Relaxed structures from a DFT study of the aqueous cleavage of the Sn-O bond of Sn(CH3)(OH)2-OSn(OH)2CH3 (a cluster model of a tin-oxo resist) by two HF; 3 further explicit waters, its parts already together

They can include metastable forms and fragments. Learned potentials proposed many of the starting structures.

The reactants' complex (2 C, 2 F, 18 H, 8 O and 2 Sn atoms, singlet), relaxed in B3LYP-D4 in a continuum of water:
32
pbc="F F F"
C -1.372 -0.319 -3.331
Sn -0.789 0.479 -1.461
O -0.469 2.42 -0.998
O 1.449 0.357 -1.803
O -0.496 -0.562 0.213
Sn 0.754 0.042 1.64
C 0.576 -0.439 3.694
O 2.209 1.098 0.715
O -0.389 1.977 1.714
F -2.828 1.489 1.672
F 2.299 -1.976 -1.348
O -2.834 0.795 -0.669
O -0.131 -3.089 -0.881
O 2.125 -1.646 1.115
H -0.462 -0.541 -3.902
H -1.987 0.436 -3.838
H -1.952 -1.23 -3.134
H 0.352 2.754 -1.394
H 1.874 0.791 -1.017
H -0.383 -0.039 4.047
H 0.615 -1.532 3.79
H 1.418 0.032 4.217
H 2.129 2.05 0.887
H -0.319 2.38 0.81
H 1.78 -0.604 -1.726
H 0.774 -2.847 -1.178
H -3.378 1.418 -1.178
H -2.863 1.102 0.336
H -1.399 1.786 1.792
H -0.385 -2.282 -0.379
H 1.853 -2.498 1.495
H 2.227 -1.802 0.1

The products' complex (2 C, 2 F, 18 H, 8 O and 2 Sn atoms, singlet), relaxed in B3LYP-D4 in a continuum of water:
32
pbc="F F F"
C -3.544 1.99 -2.109
Sn -2.183 1.008 -0.812
O -1.564 -0.767 -1.461
O -2.826 0.55 1.044
O -0.52 2.046 -0.315
Sn 2.26 -0.586 0.137
C 3.325 -2.025 1.273
O 0.963 0.658 1.209
O 2.121 -0.219 -1.832
F 0.574 -1.831 -0.159
F 3.542 0.993 0.187
O -0.867 -0.375 2.68
O 1.167 2.253 -2.432
O -0.59 -3.016 1.933
H -4.377 1.303 -2.309
H -3.006 2.236 -3.034
H -3.894 2.9 -1.604
H -0.801 -1.124 -0.953
H -3.398 1.237 1.424
H 4.335 -1.642 1.464
H 2.77 -2.164 2.211
H 3.353 -2.958 0.697
H 0.281 0.195 1.828
H 1.488 -0.829 -2.244
H 0.055 2.227 -1.107
H 1.879 2.901 -2.318
H -1.641 -0.057 2.147
H -0.831 -1.349 2.527
H 1.584 1.372 -2.247
H 0.386 1.266 0.597
H 0.073 -3.508 2.441
H -0.112 -2.687 1.137

An intermediate (2 C, 2 F, 18 H, 8 O and 2 Sn atoms, singlet), relaxed in B3LYP-D4 in a continuum of water:
32
pbc="F F F"
C 3.205 -0.198 -1.988
Sn 1.344 -0.275 -0.978
O 1.738 -2.231 0.05
O -0.264 -1.241 -1.698
O 1.049 0.524 0.802
Sn -0.519 1.492 1.55
C -0.371 2.707 3.286
O -2.205 1.21 0.458
O 0.564 1.659 -1.919
F -0.127 3.038 0.161
F -1.042 -0.252 2.599
O -1.992 0.905 -2.194
O -0.14 -2.63 1.786
O -1.751 -3.068 -0.382
H 3.625 0.804 -1.832
H 3.013 -0.377 -3.054
H 3.86 -0.973 -1.57
H 2.619 -2.295 0.453
H 1.057 -2.398 0.794
H -0.207 3.747 2.978
H -1.307 2.607 3.851
H 0.475 2.338 3.881
H -2.708 0.466 0.825
H -0.352 1.507 -2.27
H 0.405 2.311 -1.177
H -0.951 -0.615 -2.014
H -2.176 1.062 -1.226
H -2.783 1.171 -2.686
H -0.448 -1.75 2.116
H -1.612 -3.93 -0.804
H -1.189 -2.431 -0.9
H -0.809 -2.883 1.104

An intermediate (2 C, 2 F, 18 H, 8 O and 2 Sn atoms, singlet), relaxed in B3LYP-D4 in a continuum of water:
32
pbc="F F F"
C -1.565 -0.09 -3.279
Sn -0.71 0.994 -1.678
O -1.4 2.779 -1.185
O 1.292 1.131 -1.764
O -0.892 -0.07 0.086
Sn 0.383 -0.245 1.718
C 2.201 0.843 1.665
O -0.438 -1.529 3.002
O 1.168 -2.055 0.791
F -0.744 1.268 2.599
F -0.459 -3.796 0.25
O -2.325 -2.156 -0.18
O 2.39 -1.34 -1.471
O -0.523 3.567 1.281
H -2.6 -0.329 -3.004
H -0.965 -1.001 -3.403
H -1.525 0.541 -4.176
H -1.07 3.073 -0.295
H 1.65 1.759 -1.113
H 2.557 0.957 2.698
H 2.92 0.283 1.056
H 1.98 1.823 1.222
H -1.005 -1.052 3.629
H 0.48 -2.81 0.563
H -1.636 -2.877 0.002
H 3.353 -1.267 -1.392
H -2.98 -2.228 0.531
H -1.507 -0.901 -0.011
H 1.662 -1.838 -0.052
H 2.063 -0.412 -1.593
H -0.633 2.755 1.834
H -1.124 4.221 1.667

An intermediate (2 C, 2 F, 18 H, 8 O and 2 Sn atoms, singlet), relaxed in B3LYP-D4 in a continuum of water:
32
pbc="F F F"
C 1.89 -2.126 -2.048
Sn 1.161 -0.356 -1.133
O 2.319 -0.887 0.85
O 2.288 1.33 -0.87
O -0.431 -0.376 0.059
Sn -1.453 1.113 0.9
C -3.554 0.978 1.164
O -1.755 1.821 -1.301
O -0.368 2.761 1.213
F -0.895 0.459 2.787
F 1.247 3.485 -0.972
O 0.727 -1.682 2.814
O -1.014 -2.834 0.949
O 0.195 0.724 -2.623
H 1.544 -2.141 -3.089
H 1.487 -2.978 -1.485
H 2.986 -2.109 -1.996
H 3.028 -1.542 0.748
H 2.815 1.268 -0.056
H -3.765 0.834 2.231
H -4.004 1.908 0.794
H -3.907 0.119 0.576
H -1.751 2.785 -1.414
H 0.079 3.069 0.399
H 0.161 -0.878 2.904
H 1.702 2.556 -0.941
H 0.158 -2.288 2.289
H 1.74 -1.208 1.611
H -0.629 -3.464 0.322
H -0.846 -1.937 0.55
H -0.132 0.145 -3.329
H -1.023 1.451 -1.902

An intermediate (2 C, 2 F, 18 H, 8 O and 2 Sn atoms, singlet), relaxed in B3LYP-D4 in a continuum of water:
32
pbc="F F F"
C 3.145 0.379 -1.652
Sn 1.497 -0.772 -0.977
O 2.379 -2.167 0.219
O 0.422 -2.196 -1.927
O 0.373 -0.112 0.658
Sn -0.484 1.652 1.341
C 0.52 2.792 2.822
O -2.247 1.947 0.421
O 0.082 0.648 -2.129
F 0.438 2.511 -0.321
F -1.542 0.411 2.608
O -2.439 -0.021 -1.527
O -0.749 -2.096 1.976
O -1.851 -2.579 -0.492
H 4.053 -0.016 -1.178
H 2.968 1.422 -1.361
H 3.196 0.285 -2.745
H 1.738 -2.79 0.597
H 0.054 -0.906 1.196
H -0.194 3.008 3.626
H 1.353 2.18 3.194
H 0.889 3.714 2.355
H -2.184 2.696 -0.195
H -0.875 0.378 -1.98
H 0.176 1.51 -1.655
H 0.045 -1.862 -2.758
H -2.489 0.615 -0.775
H -2.361 -0.91 -1.117
H -1.293 -1.397 2.393
H -2.342 -3.369 -0.766
H -1.018 -2.569 -1.035
H -1.259 -2.385 1.182
